Relaxed structures from a DFT study of a neutral As atom on Ge's site in clean Ge(001)-2×1

They can include metastable forms and reference structures, such as a clean host or a free molecule. Learned potentials proposed many of the starting structures, and made any amorphous part.

A slab (AsGe111H16), relaxed in r2SCAN+rVV10 with the first 32 atoms held:
128
Lattice="11.3144 0 0 0 11.3144 0 0 0 32.5" pbc="T T F"
H 3.415 0.586 6
H 9.072 0.586 6
H 5.071 2.242 6
H 10.728 2.242 6
H 0.586 3.415 6
H 6.244 3.415 6
H 2.242 5.071 6
H 7.899 5.071 6
H 3.415 6.244 6
H 9.072 6.244 6
H 5.071 7.899 6
H 10.728 7.899 6
H 0.586 9.072 6
H 6.244 9.072 6
H 2.242 10.728 6
H 7.899 10.728 6
Ge 4.243 1.414 7
Ge 9.9 1.414 7
Ge 1.414 4.243 7
Ge 7.072 4.243 7
Ge 4.243 7.072 7
Ge 9.9 7.072 7
Ge 1.414 9.9 7
Ge 7.072 9.9 7
Ge 0 0 8.414
Ge 5.657 0 8.414
Ge 2.829 2.829 8.414
Ge 8.486 2.829 8.414
Ge 0 5.657 8.414
Ge 5.657 5.657 8.414
Ge 2.829 8.486 8.414
Ge 8.486 8.486 8.414
Ge 1.414 1.414 9.818
Ge 7.075 1.415 9.828
Ge 4.243 4.243 9.82
Ge 9.899 4.239 9.821
Ge 1.416 7.075 9.828
Ge 7.071 7.071 9.813
Ge 4.239 9.899 9.821
Ge 9.901 9.9 9.825
Ge 8.489 0.001 11.241
Ge -0.001 2.826 11.228
Ge 5.639 2.822 11.239
Ge 2.822 5.639 11.239
Ge 8.493 5.675 11.225
Ge 0.002 8.488 11.241
Ge 5.675 8.492 11.225
Ge 2.826 11.313 11.228
Ge 9.905 1.421 12.649
Ge 7.104 4.221 12.629
Ge 4.221 7.103 12.629
Ge 1.422 9.904 12.649
Ge 4.236 1.399 12.653
Ge 1.4 4.235 12.653
Ge 9.905 7.067 12.652
Ge 7.068 9.904 12.652
Ge 0.005 0.004 14.068
Ge 2.812 2.811 14.053
Ge 8.505 2.831 14.091
As 5.661 5.66 14.064
Ge 11.31 5.652 14.07
Ge 2.833 8.503 14.092
Ge 8.482 8.481 14.05
Ge 5.653 11.309 14.069
Ge 1.411 1.41 15.513
Ge 7.076 1.406 15.465
Ge 4.214 4.213 15.495
Ge 9.915 4.244 15.512
Ge 1.408 7.075 15.465
Ge 7.096 7.094 15.536
Ge 4.246 9.913 15.513
Ge 9.897 9.896 15.468
Ge 2.825 0 16.939
Ge 0.002 2.823 16.939
Ge 5.678 2.822 16.877
Ge 8.49 5.635 16.942
Ge 2.823 5.677 16.877
Ge 5.637 8.488 16.942
Ge 11.313 8.488 16.873
Ge 8.489 11.311 16.873
Ge 4.26 1.441 18.319
Ge 9.876 1.388 18.322
Ge 7.049 4.215 18.335
Ge 1.443 4.258 18.319
Ge 4.217 7.047 18.334
Ge 9.919 7.1 18.318
Ge 1.389 9.875 18.323
Ge 7.102 9.917 18.317
Ge 5.676 0.017 19.726
Ge 8.442 2.774 19.745
Ge 2.878 2.877 19.743
Ge 5.637 5.636 19.742
Ge 0.019 5.674 19.726
Ge 2.776 8.44 19.745
Ge 8.533 8.532 19.743
Ge 11.294 11.293 19.735
Ge 1.428 1.428 21.05
Ge 9.888 4.227 21.054
Ge 7.086 7.086 21.056
Ge 4.227 9.888 21.053
Ge 7.05 1.388 21.25
Ge 4.262 4.261 21.256
Ge 1.389 7.048 21.25
Ge 9.92 9.919 21.253
Ge 2.826 0.002 22.433
Ge 0.001 2.825 22.434
Ge 8.486 5.656 22.434
Ge 5.655 8.486 22.434
Ge 5.656 2.823 22.704
Ge 2.824 5.654 22.704
Ge 11.312 8.483 22.705
Ge 8.485 11.311 22.706
Ge 4.088 1.433 24.025
Ge 9.878 1.564 24.024
Ge 1.436 4.086 24.026
Ge 7.223 4.216 24.022
Ge 9.747 7.091 24.026
Ge 4.218 7.221 24.022
Ge 7.093 9.745 24.026
Ge 1.566 9.877 24.022
Ge 0.699 0.697 24.772
Ge 10.614 4.954 24.767
Ge 6.353 6.351 24.765
Ge 4.957 10.612 24.769
Ge 2.374 2.372 25.627
Ge 8.939 3.28 25.622
Ge 8.027 8.025 25.624
Ge 3.281 8.938 25.621

A slab (AsGe111H16), relaxed in r2SCAN+rVV10 with the first 32 atoms held:
128
Lattice="11.3144 0 0 0 11.3144 0 0 0 32.5" pbc="T T F"
H 3.415 0.586 6
H 9.072 0.586 6
H 5.071 2.242 6
H 10.728 2.242 6
H 0.586 3.415 6
H 6.244 3.415 6
H 2.242 5.071 6
H 7.899 5.071 6
H 3.415 6.244 6
H 9.072 6.244 6
H 5.071 7.899 6
H 10.728 7.899 6
H 0.586 9.072 6
H 6.244 9.072 6
H 2.242 10.728 6
H 7.899 10.728 6
Ge 4.243 1.414 7
Ge 9.9 1.414 7
Ge 1.414 4.243 7
Ge 7.072 4.243 7
Ge 4.243 7.072 7
Ge 9.9 7.072 7
Ge 1.414 9.9 7
Ge 7.072 9.9 7
Ge 0 0 8.414
Ge 5.657 0 8.414
Ge 2.829 2.829 8.414
Ge 8.486 2.829 8.414
Ge 0 5.657 8.414
Ge 5.657 5.657 8.414
Ge 2.829 8.486 8.414
Ge 8.486 8.486 8.414
Ge 1.414 1.414 9.818
Ge 7.076 1.415 9.828
Ge 4.243 4.243 9.82
Ge 9.899 4.239 9.821
Ge 1.416 7.075 9.828
Ge 7.071 7.071 9.813
Ge 4.24 9.899 9.821
Ge 9.901 9.9 9.825
Ge 8.489 0.001 11.241
Ge -0.001 2.826 11.227
Ge 5.639 2.821 11.238
Ge 2.822 5.639 11.238
Ge 8.493 5.675 11.225
Ge 0.002 8.488 11.241
Ge 5.675 8.492 11.225
Ge 2.826 11.313 11.227
Ge 9.905 1.421 12.648
Ge 7.104 4.22 12.629
Ge 4.221 7.103 12.629
Ge 1.422 9.904 12.648
Ge 4.237 1.399 12.652
Ge 1.4 4.236 12.653
Ge 9.905 7.067 12.652
Ge 7.068 9.904 12.652
Ge 0.013 0.012 14.068
Ge 2.82 2.819 14.051
Ge 8.498 2.825 14.091
Ge 11.304 5.646 14.07
As 5.669 5.669 14.063
Ge 2.826 8.498 14.091
Ge 8.489 8.489 14.051
Ge 5.647 11.303 14.069
Ge 1.42 1.419 15.513
Ge 7.07 1.4 15.465
Ge 4.223 4.222 15.491
Ge 9.908 4.238 15.512
Ge 1.401 7.07 15.465
Ge 7.104 7.103 15.537
Ge 4.24 9.906 15.512
Ge 9.905 9.905 15.467
Ge 2.827 0.003 16.939
Ge 0.004 2.825 16.939
Ge 5.68 2.825 16.876
Ge 8.492 5.637 16.943
Ge 2.826 5.68 16.876
Ge -0.001 8.491 16.872
Ge 5.639 8.491 16.943
Ge 8.491 11.313 16.873
Ge 4.264 1.443 18.317
Ge 9.88 1.388 18.323
Ge 7.049 4.219 18.334
Ge 1.445 4.262 18.317
Ge 4.221 7.048 18.334
Ge 9.922 7.102 18.317
Ge 1.39 9.879 18.322
Ge 7.103 9.921 18.318
Ge 5.709 0.05 19.73
Ge 2.851 2.85 19.736
Ge 8.474 2.807 19.738
Ge 5.61 5.609 19.748
Ge 0.052 5.708 19.73
Ge 2.808 8.473 19.738
Ge 8.505 8.504 19.737
Ge 11.267 11.266 19.742
Ge 4.259 9.923 21.05
Ge 1.4 1.401 21.052
Ge 9.921 4.262 21.05
Ge 7.056 7.06 21.057
Ge 7.095 1.433 21.249
Ge 1.433 7.094 21.249
Ge 4.222 4.222 21.255
Ge 9.881 9.88 21.252
Ge 2.829 0.004 22.433
Ge 0.003 2.832 22.432
Ge 8.489 5.66 22.433
Ge 5.658 8.494 22.433
Ge 8.487 0 22.704
Ge 5.66 2.827 22.703
Ge 2.828 5.66 22.703
Ge 0.001 8.486 22.705
Ge 4.268 1.263 24.025
Ge 10.055 1.393 24.022
Ge 1.265 4.265 24.025
Ge 7.054 4.393 24.021
Ge 9.924 6.92 24.027
Ge 4.395 7.052 24.021
Ge 6.922 9.922 24.026
Ge 1.395 10.053 24.022
Ge 2.133 2.13 24.768
Ge 9.189 3.528 24.767
Ge 7.789 7.787 24.769
Ge 3.531 9.186 24.767
Ge 0.457 0.456 25.621
Ge 10.862 5.202 25.624
Ge 6.113 6.111 25.617
Ge 5.204 10.86 25.625
